Relaxed structures from a DFT study of N2O adsorbed on TiN(111), with a full layer of O in the places of the next N

They can include metastable forms and reference structures, such as a clean host or a free molecule. Learned potentials proposed many of the starting structures, and made any amorphous part.

A slab (N38O25Ti48), relaxed in vdW-DF2 with the first 48 atoms held:
111
Lattice="10.6041 0 0 -5.3021 9.1834 0 0 0 26.6448" pbc="T T F"
O 1.768 0 5.124
O 7.069 0 5.124
O -0.883 1.531 5.124
O 4.418 1.531 5.124
O 1.768 3.061 5.124
O 7.069 3.061 5.124
O -0.883 4.592 5.124
O 4.418 4.592 5.124
O -3.535 6.122 5.124
O 1.768 6.122 5.124
O -0.883 7.653 5.124
O 4.418 7.653 5.124
Ti 3.534 0 6.098
Ti 8.837 0 6.098
Ti 0.883 1.531 6.098
Ti 6.186 1.531 6.098
Ti -1.768 3.061 6.098
Ti 3.534 3.061 6.098
Ti 0.883 4.592 6.098
Ti 6.186 4.592 6.098
Ti -1.768 6.122 6.098
Ti 3.534 6.122 6.098
Ti -4.418 7.653 6.098
Ti 0.883 7.653 6.098
N 0 0 7.348
N 5.302 0 7.348
N 2.651 1.531 7.348
N 7.953 1.531 7.348
N 0 3.061 7.348
N 5.302 3.061 7.348
N -2.651 4.592 7.348
N 2.651 4.592 7.348
N 0 6.122 7.348
N 5.302 6.122 7.348
N -2.651 7.653 7.348
N 2.651 7.653 7.348
Ti 1.768 0 8.597
Ti 7.069 0 8.597
Ti -0.883 1.531 8.597
Ti 4.418 1.531 8.597
Ti 1.768 3.061 8.597
Ti 7.069 3.061 8.597
Ti -0.883 4.592 8.597
Ti 4.418 4.592 8.597
Ti -3.535 6.122 8.597
Ti 1.768 6.122 8.597
Ti -0.883 7.653 8.597
Ti 4.418 7.653 8.597
N 8.846 0 9.848
N 0.882 1.523 9.849
N -1.758 3.048 9.84
N 3.545 3.079 9.839
N 6.185 4.601 9.849
N -1.772 6.13 9.848
N 3.543 6.127 9.849
N -4.418 7.654 9.839
N 0.867 7.654 9.84
N -1.774 9.179 9.849
N 6.187 1.533 9.852
N 0.885 4.594 9.852
Ti 2.675 1.573 11.019
Ti -2.628 4.559 11.02
Ti 2.611 7.657 11.02
Ti 5.279 0 11.088
Ti 7.971 1.516 11.092
Ti 0.011 3.041 11.089
Ti 5.31 3.089 11.09
Ti 2.67 4.613 11.091
Ti -0.022 6.131 11.09
Ti -2.705 7.659 11.149
Ti 5.333 6.175 11.152
Ti -5.27 9.14 11.15
N 1.806 0.067 12.296
N -0.879 1.528 12.349
N 4.417 1.544 12.339
N 1.779 3.066 12.34
N 7.08 3.058 12.343
N -0.883 4.583 12.343
N 4.424 4.601 12.349
N -3.495 6.06 12.295
N 1.76 6.129 12.343
N -0.889 7.656 12.346
N 4.345 7.657 12.296
N 1.76 9.18 12.342
Ti 0.888 1.446 13.57
Ti 6.188 4.693 13.574
Ti -1.845 6.181 13.574
Ti 3.621 6.176 13.575
Ti 0.936 7.669 13.649
Ti -1.843 9.144 13.57
Ti 3.627 9.145 13.578
Ti 3.516 3.03 13.66
Ti -1.778 3.114 13.656
Ti 6.198 1.54 13.768
Ti 0.886 4.609 13.769
O 5.325 0.015 14.533
O 7.937 1.546 14.537
O 5.301 3.039 14.536
O 0.002 3.089 14.535
O 2.633 4.58 14.537
O 0.02 6.118 14.536
O 2.651 1.53 14.558
O -2.653 4.6 14.559
O 2.659 7.655 14.559
O -0.029 0.06 14.68
O 5.274 6.073 14.678
O -2.587 7.657 14.675
Ti -4.413 7.658 15.474
O -4.393 7.652 17.113
N -0.941 8.25 17.493
N -0.654 7.194 17.609
